Relaxed point defects in SbNbO4 (Pnna)

Each is one defect in a periodic cell, named by the atoms that it adds and removes. Nearby atoms may have rearranged, and its site needn't be the most stable one. Unless it was free, the lattice is the bulk crystal's, which may come from another functional.

Sb in place of one O atom (Nb16O63Sb17, charge +1), loosely relaxed in r2SCAN:
96
Lattice="11.1695 0 0 5.5848 0 -9.988 0 11.8891 0" pbc="T T T"
O 16.114 3.668 -9.91
O 11.974 8.247 -9.902
O 10.625 3.61 -9.776
O 6.48 8.267 -9.78
O 8.985 1.116 -9.587
O 14.527 1.14 -9.637
O 10.725 10.74 -9.565
O 16.325 10.839 -9.506
Sb 7.251 0.139 -8.954
Sb 12.779 0.076 -9.048
Nb 10.272 8.986 -8.758
Nb 14.768 3.049 -8.696
Nb 9.252 3.055 -8.705
Nb 15.994 9.101 -8.747
Sb 12.355 5.952 -8.507
Sb 6.696 6.215 -8.549
O 14.306 4.847 -7.983
O 10.565 7.018 -7.936
O 4.958 7.132 -7.912
O 7.471 2.204 -7.834
O 13.04 2.314 -7.775
O 8.672 4.709 -7.822
O 8.974 9.561 -7.57
O 14.612 9.516 -7.52
O 4.781 2.529 -7.376
O 11.794 9.393 -7.393
O 6.234 9.51 -7.368
O 10.222 2.242 -7.229
O 11.555 4.76 -7.105
O 13.355 7.025 -7.121
O 7.815 7.095 -7.132
O 5.897 5.01 -7.046
Nb 6.638 3.253 -6.505
Sb 3.969 6.009 -6.512
Sb 9.522 6.051 -6.517
Nb 12.041 3.039 -6.298
Nb 13.145 8.897 -6.228
Sb 9.954 0.265 -6.084
Nb 7.551 8.993 -6.128
Sb 3.952 11.884 -6.085
O 11.759 1.061 -5.521
O 13.497 3.519 -5.261
O 9.292 8.193 -5.253
O 13.365 10.642 -5.3
O 7.942 3.636 -5.238
O 3.604 8.035 -5.131
O 7.842 10.641 -5.138
O 4.837 10.457 -4.951
Sb 6.115 1.157 -4.847
O 5.16 3.056 -4.769
O 10.712 3.53 -4.778
O 6.477 8.129 -4.815
O 12.064 8.136 -4.782
O 10.708 10.731 -4.667
O 3.127 0.996 -4.474
O 9.14 1.168 -4.549
Sb 12.552 0.025 -3.955
Nb 4.746 8.926 -3.884
Nb 10.4 8.971 -3.897
Nb 9.273 2.979 -3.718
Nb 3.511 2.953 -3.619
Sb 12.373 6.128 -3.573
Sb 6.823 5.999 -3.459
Sb 7.71 11.24 -3.217
O 3.324 4.802 -3.041
O 10.619 7.059 -2.958
O 8.826 4.805 -2.935
O 7.423 2.447 -2.792
O 5.115 7.085 -2.831
O 1.791 2.412 -2.739
O 8.999 9.559 -2.723
O 3.507 9.474 -2.565
O 6.421 9.743 -2.59
O 11.812 9.475 -2.42
O 4.553 2.298 -2.177
O 10.22 2.259 -2.184
O 5.953 4.824 -2.052
O 11.575 4.883 -2.086
O 2.254 7.064 -2.144
O 7.864 7.058 -2.102
Sb 9.675 5.951 -1.556
Sb 4.026 5.994 -1.546
Nb 6.423 3.026 -1.322
Nb 0.796 3.145 -1.236
Nb 2.011 9 -1.235
Nb 7.634 8.858 -1.112
Sb 4.374 0.061 -1.019
Sb 10.096 0.235 -1.024
O 6.161 1.094 -0.471
O 2.365 10.788 -0.458
O 7.908 10.71 -0.446
O 0.611 1.194 -0.343
O 2.247 3.568 -0.173
O 7.773 3.592 -0.21
O 9.276 8.343 -0.195
O 3.637 8.216 -0.147

Sb in place of one O atom (Nb16O63Sb17, charge +3), loosely relaxed in r2SCAN:
96
Lattice="11.1695 0 0 5.5848 0 -9.988 0 11.8891 0" pbc="T T T"
O 7.506 3.629 -9.953
O 11.912 8.203 -9.957
O 14.779 8.367 -9.972
O 6.462 8.317 -9.82
O 14.43 1.147 -9.675
O 8.838 1.105 -9.572
O 10.718 10.724 -9.647
O 16.347 10.823 -9.459
Sb 12.572 11.863 -9.137
Sb 7.12 0.073 -8.908
Nb 14.78 2.972 -8.76
Nb 9.038 3.017 -8.738
Nb 10.313 8.934 -8.723
Nb 4.91 9.035 -8.691
Sb 6.916 6.17 -8.586
Sb 12.496 5.94 -8.512
O 8.817 4.833 -7.967
O 14.386 4.824 -7.962
O 5.125 7.128 -7.917
O 10.717 7.091 -7.857
O 7.508 2.24 -7.575
O 13.139 2.345 -7.613
O 11.979 9.514 -7.577
O 4.834 2.363 -7.518
O 10.286 2.371 -7.451
O 9.136 9.617 -7.461
O 6.381 9.583 -7.388
O 14.825 9.665 -7.341
O 6.01 4.942 -7.184
O 13.522 7.086 -7.185
O 11.586 4.806 -7.138
O 7.917 7.108 -7.126
Sb 4.141 5.966 -6.575
Sb 9.694 5.973 -6.525
Nb 11.877 2.951 -6.393
Nb 6.391 3.218 -6.358
Nb 13.176 8.868 -6.32
Nb 7.631 8.923 -6.146
Sb 3.937 11.658 -6.133
Sb 9.742 0.022 -5.943
O 13.401 10.775 -5.477
O 11.58 1.136 -5.436
O 9.315 8.156 -5.169
O 4.751 3.646 -5.15
O 7.673 3.675 -5.099
O 13.125 3.653 -5.069
O 8.039 10.63 -5.139
O 10.444 3.638 -4.97
O 3.615 8.257 -5.02
O 6.454 8.238 -4.853
O 12.077 8.231 -4.939
O 3.172 1.135 -4.713
O 4.933 10.733 -4.698
O 8.819 1.205 -4.628
O 10.704 10.76 -4.558
Sb 6.21 1.329 -4.056
Sb 12.582 0.089 -4.046
Nb 3.395 3.107 -3.92
Nb 9.228 2.99 -3.757
Nb 10.467 8.858 -3.842
Nb 4.81 8.983 -3.804
Sb 12.521 6.008 -3.535
Sb 6.907 5.978 -3.43
Sb 7.853 11.128 -3.155
O 3.248 4.843 -2.962
O 10.727 7.011 -2.958
O 4.856 2.201 -2.816
O 7.398 2.371 -2.757
O 8.8 4.75 -2.837
O 5.164 7.124 -2.83
O 2.002 2.368 -2.567
O 9.126 9.411 -2.606
O 6.535 9.691 -2.577
O 11.94 9.479 -2.483
O 10.32 2.198 -2.403
O 3.655 9.527 -2.377
O 11.6 4.792 -2.17
O 5.955 4.815 -2.089
O 2.309 7.069 -2.098
O 7.923 7.01 -2.033
Sb 9.819 5.858 -1.523
Sb 4.119 6.003 -1.524
Nb 0.766 2.994 -1.284
Nb 2.049 8.952 -1.252
Nb 6.275 3.025 -1.218
Nb 7.642 8.761 -1.094
Sb 9.993 0.099 -0.954
Sb 4.146 11.846 -1.016
O 6.047 1.084 -0.549
O 7.933 10.713 -0.469
O 2.351 10.768 -0.383
O 0.519 1.176 -0.311
O 4.665 3.457 -0.174
O 10.301 3.661 -0.141
O 7.546 3.582 -0.047
O 3.582 8.177 -0.006

Sb in place of one O atom (Nb16O63Sb17, charge +5), loosely relaxed in r2SCAN:
96
Lattice="11.1695 0 0 5.5848 0 -9.988 0 11.8891 0" pbc="T T T"
O 11.947 8.23 -9.952
O 7.475 3.587 -9.887
O 13.072 3.678 -9.872
O 6.484 8.247 -9.771
O 14.422 1.205 -9.683
O 8.798 1.11 -9.584
O 10.725 10.733 -9.616
O 16.318 10.832 -9.602
Sb 12.536 11.812 -9.093
Sb 7.072 0.058 -8.98
Nb 14.715 3.021 -8.812
Nb 9.089 3.021 -8.712
Sb 6.855 6.385 -8.727
Nb 10.311 8.915 -8.718
Nb 16.034 9.133 -8.709
Sb 12.544 5.912 -8.513
O 14.428 4.869 -7.956
O 8.945 4.765 -7.923
O 10.768 7.107 -7.855
O 5.109 7.187 -7.902
O 10.439 2.315 -7.567
O 4.915 2.428 -7.62
O 12.001 9.572 -7.583
O 7.622 2.267 -7.472
O 13.251 2.338 -7.521
O 6.384 9.653 -7.491
O 9.183 9.656 -7.44
O 14.797 9.712 -7.388
O 7.971 7.171 -7.267
O 6.158 5.042 -7.153
O 13.538 7.117 -7.179
O 11.638 4.816 -7.091
Nb 6.315 3.3 -6.597
Sb 9.782 5.944 -6.551
Sb 4.081 6.114 -6.539
Nb 11.903 2.895 -6.376
Nb 13.163 8.919 -6.319
Nb 7.598 8.884 -6.249
Sb 4.028 11.697 -5.933
Sb 9.702 11.867 -5.936
O 11.634 1.131 -5.423
O 13.487 10.74 -5.389
O 8.005 10.618 -5.239
O 4.9 3.129 -5.091
O 13.196 3.663 -5.056
O 3.636 8.168 -5.136
O 9.229 8.181 -5.118
O 10.382 3.594 -5.049
O 6.403 8.198 -4.992
O 7.39 3.294 -4.876
O 12.032 8.295 -4.94
O 10.757 10.708 -4.652
O 5.046 10.673 -4.584
O 3.158 1.055 -4.535
O 8.926 1.099 -4.485
Sb 12.511 0.019 -3.997
Sb 6.244 1.76 -4.024
Nb 10.425 8.844 -3.855
Nb 9.251 2.929 -3.762
Nb 3.301 3.017 -3.823
Nb 4.772 8.879 -3.821
Sb 12.557 6.012 -3.523
Sb 6.949 5.95 -3.449
Sb 7.587 10.991 -3.315
O 3.292 4.827 -2.984
O 10.719 7.033 -2.986
O 8.806 4.741 -2.904
O 5.155 7.063 -2.888
O 9.023 9.689 -2.721
O 4.893 2.308 -2.646
O 6.468 9.484 -2.628
O 7.472 2.305 -2.52
O 2.016 2.352 -2.523
O 3.549 9.45 -2.475
O 10.35 2.227 -2.405
O 11.826 9.472 -2.401
O 11.617 4.794 -2.193
O 6.028 4.825 -2.051
O 2.295 7.041 -2.057
O 7.967 7.044 -2.098
Sb 9.798 5.865 -1.572
Sb 4.155 5.961 -1.524
Nb 2.025 8.953 -1.271
Nb 0.741 3.04 -1.226
Nb 6.251 3.046 -1.105
Nb 7.671 8.774 -1.089
Sb 9.914 0.184 -1.034
Sb 4.17 11.887 -0.981
O 7.853 10.735 -0.527
O 5.974 1.14 -0.398
O 0.471 1.173 -0.384
O 2.35 10.756 -0.399
O 4.603 3.556 -0.207
O 10.266 3.697 -0.189
O 9.262 8.362 -0.07
O 3.577 8.211 -0.005

Sb in place of one O atom (Nb16O63Sb17, charge -1), loosely relaxed in r2SCAN:
96
Lattice="11.1695 0 0 5.5848 0 -9.988 0 11.8891 0" pbc="T T T"
O 10.552 3.544 -9.909
O 16.173 3.63 -9.872
O 12.065 8.211 -9.774
O 6.503 8.336 -9.774
O 8.94 1.135 -9.671
O 14.515 1.163 -9.62
O 10.719 10.743 -9.568
O 16.378 10.848 -9.517
Sb 7.184 0.026 -9.132
Sb 12.774 0.143 -8.974
Nb 10.346 8.956 -8.81
Nb 15.98 9.038 -8.762
Nb 9.054 3.032 -8.655
Nb 14.778 3.113 -8.712
Sb 6.835 6.122 -8.565
Sb 12.355 5.995 -8.498
O 8.809 4.912 -8.083
O 14.34 4.895 -8.012
O 12.979 2.337 -7.852
O 7.353 2.563 -7.925
O 5.058 7.134 -7.881
O 10.645 7.068 -7.841
O 9.086 9.541 -7.54
O 11.862 9.474 -7.378
O 14.721 9.6 -7.444
O 10.158 2.391 -7.281
O 4.637 2.509 -7.301
O 6.345 9.47 -7.301
O 11.593 4.795 -7.065
O 6.087 4.938 -7.142
O 7.872 7.076 -7.121
O 13.41 7.065 -7.133
Sb 9.6 5.979 -6.509
Sb 3.982 6.12 -6.507
Nb 11.989 2.965 -6.33
Nb 6.349 3.242 -6.208
Nb 7.674 8.897 -6.151
Nb 13.135 8.924 -6.174
Sb 3.978 11.806 -6.189
Sb 6.72 0.511 -5.99
Sb 9.801 11.824 -5.92
O 11.755 1.09 -5.48
O 13.425 3.489 -5.291
O 9.361 7.895 -5.251
O 13.445 10.682 -5.328
O 3.685 8.024 -5.218
O 7.881 3.478 -5.141
O 8.586 10.267 -4.974
O 5.042 3.453 -4.822
O 10.649 3.501 -4.762
O 12.045 8.197 -4.773
O 4.797 10.543 -4.804
O 6.548 8.178 -4.74
O 3.305 1.038 -4.584
O 10.934 10.748 -4.57
O 9.181 1.007 -4.284
Sb 12.643 0.083 -3.983
Nb 4.785 8.941 -3.861
Nb 10.201 9.024 -3.909
Nb 3.519 2.914 -3.691
Nb 9.244 3.063 -3.665
Sb 12.284 6.13 -3.581
Sb 6.784 6.078 -3.494
Sb 7.487 0.257 -3.344
O 3.217 4.748 -3.023
O 10.557 7.064 -2.952
O 8.776 4.785 -2.87
O 5.018 6.984 -2.94
O 1.768 2.359 -2.82
O 7.408 2.212 -2.73
O 3.429 9.381 -2.636
O 9.04 9.375 -2.513
O 11.744 9.412 -2.438
O 6.194 9.464 -2.381
O 4.603 2.245 -2.312
O 11.496 4.845 -2.159
O 10.159 2.26 -2.141
O 5.935 4.787 -2.143
O 2.19 7.005 -2.121
O 7.796 7.028 -2.038
Sb 3.988 5.893 -1.59
Sb 9.587 6.039 -1.513
Nb 0.794 3.135 -1.317
Nb 1.952 8.944 -1.31
Nb 6.31 3.091 -1.207
Nb 7.536 9.004 -1.161
Sb 4.4 0.061 -1.024
Sb 10.006 0.226 -1.043
O 2.374 10.773 -0.595
O 0.58 1.172 -0.456
O 6.156 1.1 -0.437
O 7.787 3.636 -0.257
O 2.255 3.661 -0.348
O 7.921 10.731 -0.349
O 3.65 8.237 -0.139
O 9.258 8.297 -0.064

Sb in place of one O atom (Nb16O63Sb17, charge -3), loosely relaxed in r2SCAN:
96
Lattice="11.1695 0 0 5.5848 0 -9.988 0 11.8891 0" pbc="T T T"
O 16.03 3.681 -9.956
O 14.644 8.383 -9.862
O 9.022 8.292 -9.837
O 8.876 1.186 -9.721
O 14.412 1.177 -9.671
O 10.649 10.791 -9.553
O 16.319 10.887 -9.463
Sb 7.104 0.066 -9.104
Sb 12.667 0.077 -8.971
Nb 9.111 3.031 -8.759
Nb 14.728 3.045 -8.763
Nb 4.878 8.998 -8.71
Nb 10.351 8.97 -8.744
Sb 6.944 6.014 -8.516
Sb 12.466 5.956 -8.476
O 7.378 2.554 -7.956
O 8.751 4.92 -8.003
O 14.348 4.861 -7.962
O 5.087 7.109 -7.878
O 10.699 7.102 -7.814
O 13.005 2.325 -7.747
O 12.08 9.484 -7.625
O 6.525 9.417 -7.534
O 4.663 2.431 -7.411
O 10.212 2.407 -7.374
O 9.293 9.624 -7.287
O 14.911 9.641 -7.25
O 11.611 4.803 -7.112
O 5.991 4.92 -7.133
O 7.905 7.081 -7.09
O 13.506 7.054 -7.127
Sb 4.121 5.98 -6.549
Sb 9.643 6.014 -6.478
Nb 11.962 2.985 -6.288
Nb 6.391 3.077 -6.305
Nb 7.704 8.934 -6.156
Nb 13.171 8.88 -6.232
Sb 3.905 11.711 -6.247
Sb 6.674 0.361 -5.874
Sb 9.813 11.867 -5.908
O 11.734 1.115 -5.462
O 13.359 10.692 -5.395
O 7.811 3.487 -5.157
O 13.343 3.6 -5.2
O 9.25 7.891 -5.141
O 3.538 8.088 -4.992
O 11.926 8.243 -4.993
O 4.978 3.393 -4.909
O 6.434 8.31 -4.879
O 10.564 3.528 -4.833
O 8.559 10.276 -4.736
O 4.623 10.583 -4.685
O 3.239 1.07 -4.62
O 10.906 10.771 -4.575
O 9.17 1.063 -4.362
Sb 12.633 0.059 -3.999
Nb 10.263 9.006 -3.884
Nb 3.545 2.898 -3.77
Nb 4.779 8.934 -3.825
Nb 9.182 2.939 -3.711
Sb 6.892 5.993 -3.5
Sb 12.472 6.031 -3.534
Sb 7.47 11.524 -3.321
O 3.222 4.806 -2.985
O 10.682 7.062 -2.994
O 8.777 4.815 -2.922
O 5.162 7.035 -2.895
O 1.762 2.368 -2.773
O 7.414 2.375 -2.663
O 11.956 9.439 -2.63
O 6.496 9.747 -2.645
O 9.267 9.4 -2.357
O 4.588 2.303 -2.303
O 3.696 9.4 -2.316
O 10.149 2.287 -2.183
O 5.962 4.803 -2.157
O 11.511 4.839 -2.195
O 2.272 7.041 -2.105
O 7.883 7.06 -2.115
Sb 4.152 5.859 -1.57
Sb 9.715 5.984 -1.603
Nb 6.319 2.994 -1.266
Nb 0.765 3.063 -1.319
Nb 1.997 8.942 -1.329
Nb 7.614 8.915 -1.157
Sb 4.308 0.038 -1.054
Sb 9.896 0.113 -1.01
O 2.309 10.816 -0.567
O 6.057 1.141 -0.393
O 0.502 1.198 -0.414
O 7.892 10.772 -0.357
O 2.12 3.74 -0.275
O 7.614 3.677 -0.101
O 6.23 8.279 -0.068
O 4.821 3.727 -0.023
O 0.717 8.363 -0.011

Sb in place of one O atom (Nb16O63Sb17, charge +2, atomic moments summing to 0.6 μB), loosely relaxed in r2SCAN:
96
Lattice="11.1695 0 0 5.5848 0 -9.988 0 11.8891 0" pbc="T T T"
O 16.117 3.637 -9.918
O 11.996 8.21 -9.851
O 10.631 3.554 -9.801
O 6.505 8.255 -9.73
O 8.985 1.1 -9.588
O 14.536 1.109 -9.627
O 10.743 10.728 -9.603
O 16.352 10.817 -9.539
Sb 12.754 0.044 -9.095
Sb 7.25 0.127 -8.96
Nb 10.265 8.988 -8.769
Nb 9.232 3.043 -8.693
Nb 14.783 3.017 -8.692
Nb 16.019 9.113 -8.729
Sb 6.698 6.233 -8.573
Sb 12.327 5.984 -8.515
O 14.327 4.829 -8.005
O 8.718 4.735 -7.887
O 10.576 7.038 -7.917
O 4.969 7.137 -7.911
O 7.474 2.208 -7.824
O 13.039 2.329 -7.783
O 8.963 9.558 -7.594
O 14.642 9.613 -7.511
O 4.779 2.473 -7.366
O 11.793 9.442 -7.405
O 6.229 9.528 -7.335
O 10.223 2.266 -7.237
O 13.374 7.069 -7.168
O 11.562 4.782 -7.097
O 5.881 5.007 -7.053
O 7.817 7.088 -7.14
Nb 6.596 3.241 -6.502
Sb 3.995 5.975 -6.549
Sb 9.516 6.042 -6.515
Nb 12.027 3.043 -6.325
Nb 13.153 8.902 -6.283
Nb 7.557 8.968 -6.119
Sb 9.944 0.227 -6.038
Sb 4.009 11.792 -5.992
O 11.732 1.094 -5.481
O 13.457 10.736 -5.387
O 13.461 3.55 -5.258
O 7.936 3.675 -5.287
O 9.328 8.182 -5.277
O 3.648 8.129 -5.157
O 7.911 10.601 -5.134
O 5.111 3.214 -4.755
O 10.692 3.558 -4.78
O 6.489 8.117 -4.802
O 12.119 8.229 -4.793
O 4.979 10.555 -4.789
O 9.042 1.198 -4.59
O 10.725 10.749 -4.63
O 3.164 1.036 -4.494
Sb 6.213 1.386 -4.511
Sb 12.588 0.063 -3.96
Nb 4.745 8.91 -3.852
Nb 10.431 8.943 -3.908
Nb 9.273 3.001 -3.747
Nb 3.475 2.988 -3.637
Sb 12.409 6.069 -3.55
Sb 6.795 5.99 -3.447
Sb 7.726 11.117 -3.2
O 7.225 2.459 -2.98
O 3.233 4.831 -2.998
O 10.625 7.035 -2.989
O 8.779 4.775 -2.914
O 1.741 2.383 -2.782
O 5.092 7.093 -2.808
O 9.007 9.509 -2.721
O 3.479 9.46 -2.564
O 6.436 9.681 -2.556
O 11.785 9.454 -2.376
O 10.164 2.242 -2.209
O 4.516 2.314 -2.203
O 11.557 4.853 -2.112
O 7.856 7.034 -2.09
O 2.23 7.056 -2.105
O 5.924 4.838 -2.023
Sb 9.69 5.928 -1.572
Sb 3.991 6.018 -1.501
Nb 6.362 3.047 -1.295
Nb 0.788 3.105 -1.244
Nb 2 8.997 -1.225
Nb 7.654 8.801 -1.076
Sb 4.353 0.049 -1.041
Sb 10.084 0.213 -1.038
O 6.165 1.073 -0.531
O 7.921 10.69 -0.472
O 0.612 1.173 -0.372
O 2.379 10.772 -0.446
O 7.81 3.505 -0.295
O 2.242 3.54 -0.203
O 3.658 8.194 -0.165
O 9.285 8.324 -0.158

Sb in place of one O atom (Nb16O63Sb17, charge +4, atomic moments summing to 0.7 μB), loosely relaxed in r2SCAN:
96
Lattice="11.1695 0 0 5.5848 0 -9.988 0 11.8891 0" pbc="T T T"
O 11.956 8.208 -9.906
O 14.454 1.161 -9.694
O 6.515 8.256 -9.722
O 8.851 1.089 -9.558
O 10.744 10.715 -9.623
O 16.336 10.82 -9.563
Sb 12.626 11.858 -9.144
Sb 7.131 0.097 -8.929
Nb 14.781 2.998 -8.753
Nb 9.046 3.027 -8.682
Sb 6.818 6.327 -8.666
Nb 10.296 8.938 -8.73
Nb 4.885 9.115 -8.72
Sb 12.471 5.934 -8.507
O 14.388 4.835 -7.961
O 8.868 4.782 -7.925
O 10.701 7.083 -7.868
O 5.075 7.158 -7.915
O 7.482 2.258 -7.621
O 13.14 2.323 -7.63
O 4.826 2.379 -7.484
O 11.919 9.497 -7.504
O 9.085 9.634 -7.516
O 10.301 2.314 -7.422
O 6.319 9.611 -7.383
O 14.757 9.682 -7.422
O 6.042 4.995 -7.159
O 7.911 7.14 -7.188
O 13.495 7.087 -7.168
O 11.591 4.796 -7.118
Sb 4.085 6.029 -6.559
Sb 9.668 5.991 -6.534
Nb 11.891 2.941 -6.401
Nb 6.36 3.29 -6.422
Nb 13.179 8.895 -6.31
Nb 7.605 8.927 -6.182
Sb 3.985 11.681 -6.081
Sb 9.79 0.033 -5.913
O 13.453 10.772 -5.459
O 11.631 1.13 -5.415
O 9.33 8.191 -5.209
O 8.035 10.612 -5.158
O 4.839 3.519 -5.08
O 7.655 3.557 -5.081
O 13.2 3.652 -5.109
O 3.677 8.212 -5.126
O 10.489 3.616 -4.941
O 6.469 8.207 -4.875
O 12.126 8.266 -4.858
O 3.206 1.111 -4.677
O 4.973 10.71 -4.666
O 8.889 1.17 -4.569
O 10.749 10.742 -4.561
Sb 12.625 0.099 -4.011
Sb 6.215 1.419 -3.996
Nb 3.374 3.102 -3.881
Nb 10.471 8.864 -3.873
Nb 9.243 2.976 -3.764
Nb 4.797 8.946 -3.829
Sb 12.504 6.022 -3.53
Sb 6.88 5.965 -3.441
Sb 7.778 11.018 -3.194
O 10.691 7.015 -2.987
O 8.778 4.74 -2.866
O 3.242 4.832 -2.949
O 5.135 7.107 -2.837
O 4.854 2.185 -2.733
O 7.407 2.339 -2.699
O 9.055 9.497 -2.677
O 1.961 2.339 -2.63
O 6.482 9.621 -2.59
O 3.551 9.468 -2.475
O 11.831 9.45 -2.367
O 10.285 2.194 -2.346
O 11.575 4.792 -2.189
O 5.959 4.807 -2.079
O 2.268 7.045 -2.06
O 7.911 7.015 -2.065
Sb 9.776 5.864 -1.558
Sb 4.082 6.019 -1.499
Nb 0.775 3.03 -1.287
Nb 6.267 3.06 -1.164
Nb 2.042 8.974 -1.243
Nb 7.663 8.747 -1.074
Sb 10.007 0.198 -1.042
Sb 4.199 11.873 -0.983
O 6.041 1.095 -0.493
O 7.893 10.707 -0.539
O 0.534 1.17 -0.363
O 2.369 10.75 -0.374
O 4.694 3.474 -0.119
O 10.355 3.655 -0.102
O 3.621 8.17 -0.06
O 9.249 8.341 -0.059
O 1.995 3.599 -0.033
O 7.581 3.61 -0.032

Sb in place of one O atom (Nb16O63Sb17, charge -2, atomic moments summing to 0.9 μB), loosely relaxed in r2SCAN:
96
Lattice="11.1695 0 0 5.5848 0 -9.988 0 11.8891 0" pbc="T T T"
O 10.554 3.568 -9.897
O 16.163 3.646 -9.877
O 12.06 8.212 -9.779
O 6.498 8.341 -9.78
O 8.944 1.139 -9.67
O 14.517 1.162 -9.634
O 10.702 10.744 -9.566
O 16.378 10.855 -9.509
Sb 7.178 0.036 -9.12
Sb 12.792 0.158 -8.962
Nb 10.351 8.961 -8.814
Nb 15.983 9.04 -8.767
Nb 9.053 3.033 -8.655
Nb 14.778 3.115 -8.729
Sb 12.357 5.992 -8.494
Sb 6.816 6.099 -8.546
O 8.783 4.91 -8.066
O 7.349 2.553 -7.966
O 14.334 4.892 -8.01
O 12.976 2.313 -7.861
O 5.042 7.138 -7.889
O 10.638 7.061 -7.843
O 9.087 9.536 -7.538
O 11.861 9.468 -7.38
O 14.72 9.587 -7.45
O 10.158 2.391 -7.279
O 4.641 2.494 -7.321
O 6.346 9.461 -7.309
O 11.592 4.786 -7.071
O 6.024 4.96 -7.122
O 7.864 7.07 -7.113
O 13.409 7.059 -7.13
Sb 9.594 5.981 -6.502
Sb 3.996 6.096 -6.512
Nb 11.993 2.962 -6.329
Nb 6.36 3.209 -6.222
Nb 7.677 8.898 -6.155
Nb 13.143 8.921 -6.176
Sb 4.002 11.814 -6.2
Sb 6.729 0.489 -5.957
Sb 9.809 11.815 -5.911
O 11.758 1.088 -5.477
O 13.436 3.49 -5.31
O 9.361 7.886 -5.256
O 13.445 10.686 -5.345
O 3.683 8.029 -5.207
O 7.902 3.455 -5.141
O 8.612 10.251 -4.971
O 5.054 3.415 -4.824
O 10.662 3.493 -4.758
O 12.048 8.208 -4.776
O 4.789 10.541 -4.806
O 6.552 8.193 -4.74
O 3.307 1.03 -4.601
O 10.943 10.749 -4.559
O 9.189 1.001 -4.277
Sb 12.665 0.085 -3.986
Nb 4.783 8.945 -3.859
Nb 10.212 9.017 -3.911
Nb 3.545 2.912 -3.709
Nb 9.239 3.064 -3.675
Sb 12.308 6.095 -3.566
Sb 6.782 6.082 -3.494
Sb 7.501 0.257 -3.312
O 3.17 4.793 -3.017
O 10.566 7.064 -2.954
O 8.779 4.785 -2.872
O 5.025 6.995 -2.936
O 1.727 2.385 -2.844
O 7.408 2.211 -2.722
O 3.433 9.399 -2.627
O 9.046 9.373 -2.514
O 11.744 9.419 -2.438
O 6.201 9.479 -2.383
O 4.602 2.256 -2.275
O 5.936 4.791 -2.15
O 10.145 2.251 -2.13
O 11.474 4.856 -2.149
O 2.184 7.022 -2.116
O 7.797 7.03 -2.044
Sb 3.97 5.897 -1.598
Sb 9.603 6.033 -1.515
Nb 0.808 3.12 -1.332
Nb 1.95 8.956 -1.307
Nb 6.29 3.096 -1.209
Nb 7.543 9.006 -1.163
Sb 10.013 0.235 -1.064
Sb 4.405 0.075 -1.024
O 2.364 10.784 -0.583
O 0.585 1.176 -0.453
O 6.156 1.103 -0.422
O 2.258 3.662 -0.353
O 7.78 3.632 -0.256
O 7.913 10.73 -0.345
O 3.645 8.246 -0.136
O 9.255 8.304 -0.072

Sb in place of one Nb atom (Nb15O64Sb17, charge -2), loosely relaxed in r2SCAN:
96
Lattice="11.1695 0 0 5.5848 0 -9.988 0 11.8891 0" pbc="T T T"
O 13.101 3.584 -9.974
O 7.515 3.642 -9.915
O 12.04 8.246 -9.899
O 6.421 8.267 -9.906
O 8.727 1.028 -9.672
O 14.362 1.118 -9.581
O 16.283 10.737 -9.629
O 10.737 10.752 -9.622
Sb 12.517 0.029 -9.008
Sb 7.005 11.864 -9.041
Sb 9.141 2.971 -8.738
Nb 14.702 2.976 -8.74
Nb 10.424 8.916 -8.742
Nb 15.98 8.915 -8.743
Sb 12.508 5.935 -8.47
Sb 7.003 5.984 -8.439
O 14.367 4.83 -7.91
O 8.723 4.929 -7.815
O 5.122 7.099 -7.84
O 10.74 7.083 -7.847
O 7.527 2.293 -7.556
O 4.732 2.325 -7.467
O 13.097 2.367 -7.531
O 9.217 9.545 -7.465
O 6.401 9.584 -7.541
O 12.019 9.604 -7.539
O 14.79 9.571 -7.449
O 5.977 4.831 -7.115
O 11.528 4.755 -7.149
O 13.485 7.054 -7.099
O 10.355 1.983 -7.049
O 7.922 7.13 -7.042
Sb 4.152 5.945 -6.521
Sb 9.702 6.016 -6.465
Nb 6.356 3 -6.269
Nb 11.878 2.97 -6.232
Nb 13.194 8.922 -6.249
Nb 7.628 9.043 -6.238
Sb 9.986 0.183 -5.987
Sb 4.208 11.871 -5.957
O 6.023 1.145 -5.396
O 13.54 10.738 -5.364
O 7.882 10.803 -5.392
O 11.69 1.111 -5.185
O 4.729 3.6 -5.078
O 3.638 8.257 -5.077
O 7.558 3.662 -5.018
O 10.326 3.693 -5.002
O 9.229 8.338 -5.026
O 12 8.303 -4.959
O 13.081 3.579 -4.874
O 6.46 8.336 -4.94
O 3.237 1.102 -4.61
O 8.838 1.165 -4.629
O 5.139 10.772 -4.561
O 10.806 10.799 -4.436
Sb 7.023 0.071 -4.024
Sb 12.63 11.8 -3.897
Nb 3.557 2.938 -3.778
Nb 4.837 8.879 -3.773
Nb 9.137 3.005 -3.722
Nb 10.422 8.956 -3.723
Sb 7.042 6.047 -3.597
Sb 12.605 5.889 -3.469
O 5.221 7.036 -3.038
O 3.262 4.785 -2.885
O 8.834 4.847 -2.903
O 10.733 7.065 -2.915
O 7.5 2.362 -2.643
O 4.772 2.232 -2.547
O 1.984 2.3 -2.487
O 6.4 9.538 -2.494
O 12.034 9.511 -2.515
O 10.331 2.349 -2.448
O 3.652 9.486 -2.439
O 9.231 9.565 -2.388
O 6.113 4.837 -2.308
O 11.612 4.8 -2.101
O 2.297 7.027 -2.088
O 7.949 7.094 -2.119
Sb 4.398 5.751 -1.513
Sb 9.792 5.953 -1.535
Nb 6.296 2.973 -1.269
Nb 2.046 8.797 -1.254
Nb 0.774 2.947 -1.225
Nb 7.614 8.914 -1.242
Sb 4.119 11.805 -1.023
Sb 9.732 11.879 -0.972
O 4.741 3.908 -0.493
O 0.399 1.107 -0.395
O 5.956 1.185 -0.359
O 2.351 10.703 -0.431
O 7.911 10.776 -0.378
O 10.307 3.605 -0.051
O 9.207 8.236 -0.025
O 3.632 8.272 -0.007
